Relaxed structures from a DFT study of the reaction SiH* → H* + Si* on Mo(110) precovered with 6.2 Br per nm²

They can include metastable forms and reference structures, such as a clean host or a free molecule. Learned potentials proposed many of the starting structures, and made any amorphous part.

A slab (Br7Mo64), relaxed in rev-vdW-DF2 with the first 32 atoms held:
71
Lattice="10.9074 0 0 -3.6358 10.2836 0 0 0 22.5" pbc="T T F"
Mo 0 0 6
Mo 2.727 0 6
Mo 5.454 0 6
Mo 8.181 0 6
Mo -0.909 2.571 6
Mo 1.818 2.571 6
Mo 4.545 2.571 6
Mo 7.272 2.571 6
Mo -1.818 5.142 6
Mo 0.909 5.142 6
Mo 3.636 5.142 6
Mo 6.363 5.142 6
Mo -2.727 7.713 6
Mo 0 7.713 6
Mo 2.727 7.713 6
Mo 5.454 7.713 6
Mo 0.909 1.285 8.226
Mo 3.636 1.285 8.226
Mo 6.363 1.285 8.226
Mo 9.089 1.285 8.226
Mo 0 3.856 8.226
Mo 2.727 3.856 8.226
Mo 5.454 3.856 8.226
Mo 8.181 3.856 8.226
Mo -0.909 6.427 8.226
Mo 1.818 6.427 8.226
Mo 4.545 6.427 8.226
Mo 7.272 6.427 8.226
Mo -1.818 8.998 8.226
Mo 0.909 8.998 8.226
Mo 3.636 8.998 8.226
Mo 6.363 8.998 8.226
Mo -2.713 7.703 10.408
Mo 2.716 0 10.451
Mo 10.898 0.007 10.48
Mo 1.816 2.573 10.482
Mo 4.56 2.56 10.451
Mo 7.274 2.573 10.474
Mo 9.982 2.581 10.451
Mo -1.803 5.144 10.471
Mo 0.922 5.132 10.471
Mo 3.633 5.142 10.482
Mo 6.359 5.152 10.451
Mo 0.004 7.698 10.471
Mo 2.712 7.725 10.451
Mo 5.444 7.72 10.48
Mo 1.816 10.281 10.474
Mo 4.557 10.275 10.454
Mo 6.404 1.256 12.546
Mo 6.453 8.934 12.54
Mo 0.86 1.338 12.571
Mo 2.786 3.814 12.572
Mo 8.158 3.892 12.562
Mo -0.983 6.479 12.562
Mo 4.479 6.456 12.571
Mo 0.868 9.008 12.562
Mo 3.627 1.278 12.738
Mo 9.094 1.291 12.738
Mo 0.005 3.852 12.742
Mo 5.458 3.867 12.738
Mo 1.824 6.424 12.742
Mo 7.28 6.389 12.66
Mo -1.779 9.003 12.659
Mo 3.632 8.992 12.738
Br 1.948 0.372 14.773
Br 5.285 2.047 14.768
Br 9.216 3.115 14.803
Br 1.673 4.602 14.783
Br 5.752 5.752 14.773
Br 1.952 8.269 14.803
Br 5.33 9.729 14.752
